Relaxed structures: P41212 Ti5Si4(101) on Fm-3m PtSn2(110)

1 cell of Ti5Si4(101) on 3 of PtSn2(110), with [010] along [001]; the film is strained by −1.2% and −3.4% in the plane and +1.5% along its normal. The learned potential PET-MAD placed the film on the substrate, for up to three pairs of terminations. DFT then relaxed up to 6 Å on each side of the interface, with the rest of the substrate held and the rest of the film rigid, and the same atoms of each slab alone.

The interface (18 Pt, 32 Si, 36 Sn and 40 Ti atoms), relaxed in r2SCAN+rVV10:
126
Lattice="0 6.4549 0 -13.693 0 0 0 0 38.4" pbc="T T F"
Sn -9.132 1.588 6.991
Sn -4.567 1.588 6.991
Sn -0.003 1.588 6.991
Sn -9.133 4.866 7.002
Sn -4.569 4.866 7.002
Sn -0.004 4.866 7.002
Pt -11.415 3.232 7.258
Pt -6.85 3.232 7.258
Pt -2.286 3.232 7.258
Pt -9.129 0.002 9.434
Pt -4.565 0.002 9.434
Pt 0 0.002 9.434
Sn -11.412 1.593 9.352
Sn -6.847 1.593 9.352
Sn -2.283 1.593 9.352
Sn -11.411 4.865 9.355
Sn -6.847 4.865 9.355
Sn -2.283 4.865 9.355
Sn -9.129 1.614 11.649
Sn -4.564 1.614 11.649
Sn 0 1.614 11.649
Pt -11.411 3.228 11.649
Pt -6.846 3.228 11.649
Pt -2.282 3.228 11.649
Sn -9.129 4.841 11.649
Sn -4.564 4.841 11.649
Sn 0 4.841 11.649
Pt -9.129 0 13.931
Pt -4.564 0 13.931
Pt 0 0 13.931
Sn -11.411 1.614 13.931
Sn -6.846 1.614 13.931
Sn -2.282 1.614 13.931
Sn -11.411 4.841 13.931
Sn -6.846 4.841 13.931
Sn -2.282 4.841 13.931
Sn -9.12 4.768 16.036
Pt -11.457 3.22 16.14
Pt -6.849 3.261 16.068
Sn -13.651 1.504 16.241
Sn -4.677 1.572 16.243
Pt -2.307 3.037 16.239
Sn -9.132 1.569 16.32
Sn -0.077 4.819 16.261
Sn -4.487 4.76 16.497
Sn -11.261 5.156 18.221
Sn -2.177 1.024 18.329
Pt -8.818 6.215 18.328
Sn -7.49 3.888 18.587
Sn -12.075 2.444 18.711
Sn -6.076 0.781 18.772
Pt -13.433 6.423 18.925
Sn -1.222 4.052 19.087
Pt -3.684 5.41 19.074
Si -8.75 1.673 19.724
Si -5.604 4.846 20.261
Ti -10.938 0.555 20.376
Ti -9.915 3.768 20.361
Si -2.488 1.844 20.861
Ti -7.811 5.985 20.851
Ti -13.612 1.525 21.016
Ti -6.731 2.729 21.032
Ti -1.812 5.934 21.224
Ti -4.614 0.582 21.338
Ti -3.717 3.855 21.5
Ti -12.693 4.931 21.705
Si -11.51 2.633 21.942
Si -1.206 3.518 21.912
Si -10.079 5.577 22.143
Ti -9.157 1.63 22.305
Si -8.363 4.001 22.477
Si -6.755 0.884 22.733
Ti -6 4.884 22.87
Si -5.054 2.504 23.104
Si -0.269 0.294 23.168
Si -3.594 5.685 23.218
Ti -11.456 0.647 23.447
Ti -2.477 1.58 23.54
Ti -13.354 2.716 23.781
Ti -8.382 6.01 24.014
Ti -10.5 3.78 24.097
Ti -1.444 4.736 24.053
Si -12.637 5.154 24.428
Ti -7.368 2.779 24.573
Ti -5.178 0.551 24.652
Si -9.527 1.464 25.006
Ti -4.244 3.788 25.176
Si -6.514 5.08 25.436
Si -2.923 6.092 25.495
Si -11.8 1.856 25.648
Si -1.676 2.866 25.588
Ti -0.366 0.564 25.912
Si -8.791 4.707 26.074
Ti -13.121 3.788 26.413
Ti -10.936 6.023 26.5
Si -5.665 1.919 26.606
Ti -7.801 0.558 27.013
Ti -3.166 1.474 27.06
Ti -9.919 2.821 27.076
Ti -4.964 5.905 27.28
Ti -6.893 3.829 27.583
Ti -2.141 4.793 27.564
Si -1.034 2.431 27.888
Si -4.361 3.5 27.877
Si -13.23 5.746 27.974
Ti -12.306 1.689 28.174
Si -11.548 4.149 28.385
Si -9.949 0.848 28.605
Ti -9.154 4.915 28.753
Si -8.248 2.463 29.087
Si -6.814 5.806 29.122
Si -3.396 0.162 29.205
Ti -5.618 1.586 29.164
Ti -0.895 0.535 29.559
Ti -0.029 3.823 29.686
Ti -2.856 2.594 29.849
Ti -4.735 4.593 30.088
Ti -11.546 6.104 30.092
Ti -10.574 2.824 30.271
Si -2.177 4.955 30.379
Ti -8.474 0.513 30.71
Si -12.803 1.75 30.827
Ti -7.393 4.046 30.936
Si -6.053 6.449 31.317
Si -9.714 4.916 31.395
Si -5.306 2.464 31.479

The strained slab of P41212 Ti5Si4(101) alone (32 Si and 40 Ti atoms), relaxed in r2SCAN+rVV10:
72
Lattice="0 6.4549 0 -13.693 0 0 0 0 25.6" pbc="T T F"
Si -8.627 1.63 6.857
Si -5.538 4.997 7.437
Ti -10.857 0.72 7.547
Ti -9.819 3.656 7.638
Si -2.466 1.773 7.902
Ti -7.785 5.99 8.033
Ti -6.779 2.869 8.179
Ti -13.581 1.387 8.352
Ti -1.836 5.91 8.541
Ti -4.615 0.617 8.591
Ti -3.74 3.816 8.727
Si -1.212 3.463 9
Ti -12.705 4.949 9.044
Si -11.549 2.628 9.131
Si -10.099 5.609 9.273
Ti -9.189 1.664 9.545
Si -8.375 4.037 9.716
Si -6.786 0.929 9.894
Ti -6.038 4.916 10.118
Si -5.083 2.532 10.321
Si -3.627 5.672 10.438
Si -0.307 0.275 10.467
Ti -11.473 0.634 10.679
Ti -2.511 1.592 10.706
Ti -13.39 2.705 11
Ti -1.487 4.691 11.232
Ti -8.402 6.04 11.229
Ti -10.529 3.788 11.284
Si -12.664 5.146 11.681
Ti -7.398 2.792 11.801
Ti -5.213 0.565 11.855
Si -9.558 1.48 12.224
Ti -4.287 3.792 12.407
Si -6.548 5.096 12.662
Si -2.943 6.091 12.709
Si -1.707 2.867 12.812
Si -11.83 1.856 12.871
Ti -0.397 0.564 13.136
Si -8.822 4.708 13.297
Ti -13.152 3.789 13.637
Ti -10.967 6.023 13.723
Si -5.696 1.92 13.829
Ti -7.832 0.558 14.237
Ti -3.197 1.474 14.284
Ti -9.95 2.821 14.299
Ti -4.995 5.905 14.503
Ti -6.924 3.829 14.807
Ti -2.172 4.793 14.787
Si -1.065 2.431 15.112
Si -4.391 3.5 15.101
Si -13.26 5.746 15.197
Ti -12.337 1.689 15.397
Si -11.579 4.149 15.609
Si -9.98 0.848 15.829
Ti -9.185 4.915 15.977
Si -8.279 2.463 16.311
Si -6.845 5.807 16.345
Si -3.427 0.162 16.428
Ti -5.649 1.587 16.388
Ti -0.926 0.535 16.782
Ti -0.06 3.823 16.91
Ti -2.887 2.594 17.073
Ti -4.766 4.593 17.311
Ti -11.577 6.104 17.315
Ti -10.605 2.825 17.494
Si -2.208 4.956 17.602
Ti -8.505 0.514 17.934
Si -12.834 1.75 18.05
Ti -7.424 4.046 18.159
Si -6.083 6.449 18.541
Si -9.745 4.916 18.619
Si -5.337 2.464 18.702

The interface (18 Pt, 32 Si, 36 Sn and 40 Ti atoms), relaxed in r2SCAN+rVV10:
126
Lattice="0 6.4549 0 -13.693 0 0 0 0 38.4" pbc="T T F"
Sn -9.132 1.588 6.902
Sn -4.567 1.588 6.902
Sn -0.003 1.588 6.902
Sn -9.133 4.866 6.914
Sn -4.569 4.866 6.914
Sn -0.004 4.866 6.914
Pt -11.415 3.232 7.17
Pt -6.85 3.232 7.17
Pt -2.286 3.232 7.17
Pt -9.129 0.002 9.345
Pt -4.565 0.002 9.345
Pt 0 0.002 9.345
Sn -11.412 1.593 9.264
Sn -6.847 1.593 9.264
Sn -2.283 1.593 9.264
Sn -11.411 4.865 9.267
Sn -6.847 4.865 9.267
Sn -2.283 4.865 9.267
Sn -9.129 1.614 11.56
Sn -4.564 1.614 11.56
Sn 0 1.614 11.56
Pt -11.411 3.228 11.56
Pt -6.846 3.228 11.56
Pt -2.282 3.228 11.56
Sn -9.129 4.841 11.56
Sn -4.564 4.841 11.56
Sn 0 4.841 11.56
Pt -9.129 0 13.842
Pt -4.564 0 13.842
Pt 0 0 13.842
Sn -11.411 1.614 13.842
Sn -6.846 1.614 13.842
Sn -2.282 1.614 13.842
Sn -11.411 4.841 13.842
Sn -6.846 4.841 13.842
Sn -2.282 4.841 13.842
Pt -6.855 3.25 15.946
Pt -11.528 3.228 16.035
Sn -4.518 4.72 15.96
Sn -9.239 1.62 16.145
Pt -2.262 3.206 16.067
Sn -4.336 1.413 16.199
Sn -0.042 1.541 16.252
Sn -9.264 4.848 16.253
Sn -0.026 4.82 16.53
Sn -6.662 1.681 18.073
Sn -6.845 4.897 18.135
Pt -4.356 6.031 18.34
Sn -10.755 0.347 18.568
Sn -3.107 3.65 18.649
Sn -11.315 3.503 18.826
Sn -1.725 0.62 18.913
Pt -13.123 5.462 19.248
Pt -9.064 4.971 19.663
Si -4.438 1.365 19.912
Si -8.296 2.715 20.013
Ti -6.76 0.264 20.427
Ti -5.716 3.473 20.423
Si -1.301 4.565 20.41
Si -11.912 1.35 20.857
Ti -3.55 5.648 20.987
Ti -2.466 2.423 21.179
Ti -9.378 0.887 21.305
Ti -11.292 5.407 21.408
Ti -0.396 0.262 21.567
Ti -13.15 3.393 21.617
Si -7.277 2.196 22.117
Si -10.68 2.963 22.093
Ti -8.458 4.475 22.098
Si -5.838 5.252 22.242
Ti -4.933 1.27 22.455
Si -4.146 3.644 22.608
Si -2.546 0.536 22.902
Ti -1.783 4.524 23.036
Si -0.832 2.148 23.294
Si -13.069 5.258 23.377
Si -9.773 6.3 23.452
Ti -7.238 0.226 23.638
Ti -11.975 1.165 23.678
Ti -9.129 2.271 23.999
Ti -6.284 3.382 24.228
Ti -10.936 4.273 24.214
Ti -4.156 5.613 24.177
Ti -3.153 2.397 24.738
Si -8.412 4.745 24.673
Ti -0.97 0.148 24.827
Si -5.302 1.062 25.172
Ti -0.035 3.374 25.392
Si -2.299 4.659 25.632
Si -12.419 5.681 25.694
Si -7.571 1.438 25.835
Si -11.14 2.448 25.776
Ti -9.824 0.143 26.08
Si -4.558 4.278 26.255
Ti -8.89 3.372 26.588
Ti -6.705 5.596 26.675
Si -1.436 1.481 26.839
Ti -3.587 0.141 27.185
Ti -12.623 1.06 27.246
Ti -5.693 2.397 27.26
Ti -0.728 5.494 27.485
Ti -2.659 3.406 27.792
Ti -11.607 4.377 27.756
Si -10.476 2.015 28.039
Si -0.13 3.071 28.063
Si -9.003 5.328 28.141
Ti -8.079 1.269 28.351
Si -7.33 3.726 28.562
Si -5.738 0.41 28.775
Ti -4.939 4.475 28.923
Si -4.023 2.006 29.268
Si -2.612 5.404 29.27
Si -12.864 6.255 29.418
Ti -1.399 1.212 29.525
Ti -10.347 0.127 29.725
Ti -12.239 2.224 29.949
Ti -9.506 3.415 29.855
Ti -0.516 4.25 30.175
Ti -7.339 5.682 30.271
Ti -6.362 2.379 30.438
Si -11.654 4.57 30.578
Ti -4.287 0.052 30.877
Si -8.59 1.338 31.01
Ti -3.215 3.632 31.035
Si -1.949 5.859 31.501
Si -5.516 4.461 31.57

The strained slab of P41212 Ti5Si4(101) alone (32 Si and 40 Ti atoms), relaxed in r2SCAN+rVV10:
72
Lattice="0 6.4549 0 -13.693 0 0 0 0 25.6" pbc="T T F"
Si -4.281 1.236 6.913
Si -7.877 2.69 6.99
Ti -6.597 0.464 7.477
Si -1.244 4.599 7.471
Ti -5.522 3.272 7.613
Si -11.922 1.377 7.958
Ti -3.47 5.604 8.074
Ti -2.468 2.47 8.239
Ti -9.347 1.106 8.349
Ti -11.307 5.498 8.562
Ti -0.358 0.215 8.652
Ti -13.181 3.417 8.8
Ti -8.467 4.45 9.014
Si -10.696 3.064 9.102
Si -7.234 2.227 9.228
Si -5.834 5.248 9.223
Ti -4.908 1.271 9.579
Si -4.105 3.646 9.735
Si -2.519 0.531 9.95
Ti -1.767 4.521 10.167
Si -0.827 2.131 10.389
Si -9.73 6.325 10.447
Si -13.063 5.282 10.497
Ti -7.199 0.228 10.7
Ti -11.943 1.188 10.768
Ti -9.125 2.303 11.036
Ti -4.153 5.637 11.248
Ti -6.256 3.405 11.326
Ti -10.923 4.315 11.289
Si -8.41 4.748 11.68
Ti -3.144 2.404 11.84
Ti -0.965 0.168 11.916
Si -5.291 1.079 12.257
Ti -0.027 3.395 12.462
Si -2.289 4.685 12.701
Si -11.13 2.474 12.845
Si -12.409 5.707 12.763
Si -7.561 1.463 12.904
Ti -9.814 0.169 13.149
Si -4.548 4.304 13.324
Ti -8.88 3.398 13.657
Ti -6.695 5.622 13.744
Si -1.426 1.507 13.909
Ti -3.577 0.167 14.254
Ti -12.613 1.085 14.315
Ti -5.683 2.423 14.329
Ti -0.718 5.52 14.554
Ti -11.597 4.402 14.825
Ti -2.649 3.432 14.861
Si -10.466 2.041 15.108
Si -0.12 3.097 15.132
Si -8.993 5.354 15.21
Ti -8.069 1.295 15.42
Si -7.32 3.752 15.631
Si -5.728 0.436 15.844
Ti -4.929 4.501 15.992
Si -4.013 2.032 16.337
Si -2.602 5.429 16.34
Si -12.854 6.28 16.487
Ti -1.389 1.238 16.594
Ti -10.337 0.153 16.794
Ti -9.496 3.441 16.925
Ti -12.229 2.25 17.018
Ti -0.506 4.275 17.244
Ti -7.329 5.708 17.34
Ti -6.352 2.405 17.507
Si -11.644 4.596 17.647
Ti -4.277 0.078 17.946
Si -8.58 1.363 18.079
Ti -3.204 3.658 18.104
Si -5.506 4.487 18.639
Si -1.939 5.885 18.57

The interface (18 Pt, 32 Si, 36 Sn and 40 Ti atoms), relaxed in r2SCAN+rVV10:
126
Lattice="0 6.4549 0 -13.693 0 0 0 0 38.4" pbc="T T F"
Sn -9.132 1.588 6.837
Sn -4.567 1.588 6.837
Sn -0.003 1.588 6.837
Sn -9.133 4.866 6.848
Sn -4.569 4.866 6.848
Sn -0.004 4.866 6.848
Pt -11.415 3.232 7.104
Pt -6.85 3.232 7.104
Pt -2.286 3.232 7.104
Sn -11.412 1.593 9.198
Sn -6.847 1.593 9.198
Sn -2.283 1.593 9.198
Sn -11.411 4.865 9.201
Sn -6.847 4.865 9.201
Sn -2.283 4.865 9.201
Pt -9.129 0.002 9.28
Pt -4.565 0.002 9.28
Pt 0 0.002 9.28
Sn -9.129 1.614 11.495
Sn -4.564 1.614 11.495
Sn 0 1.614 11.495
Pt -11.411 3.228 11.495
Pt -6.846 3.228 11.495
Pt -2.282 3.228 11.495
Sn -9.129 4.841 11.495
Sn -4.564 4.841 11.495
Sn 0 4.841 11.495
Pt -9.129 0 13.777
Pt -4.564 0 13.777
Pt 0 0 13.777
Sn -11.411 1.614 13.777
Sn -6.846 1.614 13.777
Sn -2.282 1.614 13.777
Sn -11.411 4.841 13.777
Sn -6.846 4.841 13.777
Sn -2.282 4.841 13.777
Pt -2.323 3.216 15.921
Sn -0.023 1.746 15.951
Pt -11.356 3.217 15.957
Pt -6.823 3.171 15.998
Sn -0.131 4.852 16.006
Sn -9.032 4.785 16.087
Sn -4.566 4.867 16.109
Sn -8.982 1.5 16.18
Sn -4.567 1.633 16.311
Pt -0.123 0.163 18.033
Sn -11.569 4.914 18.079
Sn -11.196 1.692 18.268
Sn -6.383 6.04 18.274
Pt -9.112 6.262 18.462
Sn -2.343 3.031 18.633
Sn -2.756 6.054 18.599
Sn -6.886 3.184 18.809
Pt -4.505 1.532 19.249
Si -0.16 1.804 19.773
Si -9.494 4.226 19.823
Si -13.388 5.619 20.127
Si -6.487 1.057 20.519
Ti -11.801 3.272 20.491
Ti -10.868 6.317 20.587
Ti -8.774 2.04 20.854
Si -3.288 4.306 20.903
Ti -7.642 5.345 21.103
Ti -0.797 3.769 21.305
Ti -2.716 1.882 21.433
Ti -5.44 3.167 21.519
Ti -4.559 6.319 21.652
Si -2.047 5.925 22.049
Ti -13.549 0.918 22.132
Si -12.401 5.08 22.23
Si -10.962 1.706 22.283
Ti -10.037 4.181 22.447
Si -9.258 0.098 22.637
Si -7.647 3.416 22.805
Ti -6.9 0.964 23.039
Si -5.953 5.035 23.261
Si -4.487 1.724 23.391
Si -1.184 2.75 23.47
Ti -12.337 3.112 23.703
Ti -3.376 4.085 23.69
Ti -0.565 5.175 24.022
Ti -2.355 0.723 24.228
Ti -9.241 2.084 24.183
Ti -11.375 6.3 24.264
Si -13.524 1.183 24.692
Ti -8.251 5.291 24.722
Ti -6.098 3.066 24.813
Si -10.399 3.97 25.189
Ti -5.144 6.281 25.361
Si -7.407 1.111 25.642
Si -3.834 2.133 25.704
Si -12.679 4.345 25.845
Si -2.555 5.355 25.786
Ti -1.241 3.048 26.099
Si -9.665 0.729 26.266
Ti -0.301 6.284 26.609
Ti -11.814 2.046 26.686
Si -6.549 4.401 26.832
Ti -8.677 3.023 27.215
Ti -4.039 3.958 27.269
Ti -10.819 5.309 27.257
Ti -5.842 1.958 27.499
Ti -3.019 0.845 27.78
Ti -7.753 6.34 27.804
Si -5.228 5.995 28.044
Si -1.894 4.931 28.058
Si -0.415 1.782 28.172
Ti -13.187 4.175 28.364
Si -12.433 0.177 28.59
Si -10.847 3.305 28.775
Ti -10.024 0.922 28.934
Si -9.142 4.881 29.179
Si -7.661 1.858 29.391
Si -4.327 2.714 29.482
Ti -6.527 4.205 29.467
Ti -1.769 3.045 29.747
Ti -0.921 6.322 29.884
Ti -3.688 5.14 29.956
Ti -5.64 0.63 30.181
Ti -12.414 2.128 30.303
Ti -11.423 5.272 30.45
Si -3.085 1.028 30.607
Ti -9.352 2.962 30.827
Ti -8.333 6.371 30.942
Si -13.669 4.242 31.016
Si -10.533 0.913 31.606

The strained slab of P41212 Ti5Si4(101) alone (32 Si and 40 Ti atoms), relaxed in r2SCAN+rVV10:
72
Lattice="0 6.4549 0 -13.693 0 0 0 0 25.6" pbc="T T F"
Si -13.464 1.619 6.815
Si -9.402 4.24 6.932
Si -13.153 5.663 7.011
Ti -11.709 3.409 7.4
Si -6.349 1.047 7.51
Ti -10.752 6.277 7.603
Si -3.295 4.231 7.952
Ti -8.582 2.108 8.07
Ti -0.722 3.773 8.302
Ti -7.576 5.388 8.263
Ti -2.668 1.877 8.568
Ti -5.442 3.114 8.663
Ti -4.558 6.298 8.809
Si -2.082 5.856 9.131
Ti -13.578 0.891 9.188
Si -12.376 5.108 9.237
Si -10.927 1.754 9.251
Ti -10.022 4.201 9.591
Si -9.232 0.125 9.72
Si -7.62 3.439 9.964
Ti -6.876 0.967 10.187
Si -5.926 5.03 10.398
Si -4.467 1.713 10.505
Si -1.142 2.763 10.511
Ti -12.298 3.12 10.754
Ti -3.347 4.069 10.79
Ti -0.528 5.185 11.085
Ti -2.333 0.728 11.294
Ti -9.248 2.09 11.27
Ti -11.373 6.306 11.322
Si -13.507 1.202 11.767
Ti -8.247 5.317 11.835
Ti -6.065 3.062 11.935
Si -10.387 3.986 12.28
Ti -5.121 6.297 12.471
Si -7.386 1.123 12.731
Si -3.813 2.145 12.793
Si -12.658 4.356 12.934
Si -2.535 5.366 12.875
Ti -1.22 3.059 13.189
Si -9.644 0.74 13.355
Ti -0.28 6.295 13.699
Ti -11.793 2.057 13.776
Si -6.528 4.412 13.922
Ti -8.656 3.034 14.304
Ti -10.799 5.32 14.346
Ti -4.018 3.969 14.359
Ti -5.821 1.969 14.588
Ti -2.998 0.856 14.87
Ti -7.732 6.351 14.893
Si -1.873 4.942 15.147
Si -5.207 6.006 15.134
Si -0.395 1.793 15.262
Ti -13.166 4.186 15.454
Si -12.412 0.188 15.68
Si -10.826 3.316 15.864
Ti -10.003 0.934 16.023
Si -9.121 4.892 16.268
Si -7.64 1.869 16.48
Si -4.307 2.725 16.571
Ti -6.506 4.216 16.557
Ti -1.748 3.056 16.837
Ti -3.667 5.151 17.046
Ti -0.9 6.333 16.973
Ti -5.62 0.641 17.271
Ti -12.393 2.139 17.392
Ti -11.402 5.283 17.539
Si -3.064 1.039 17.696
Ti -9.331 2.973 17.917
Ti -8.312 6.382 18.032
Si -13.648 4.253 18.105
Si -10.512 0.924 18.696
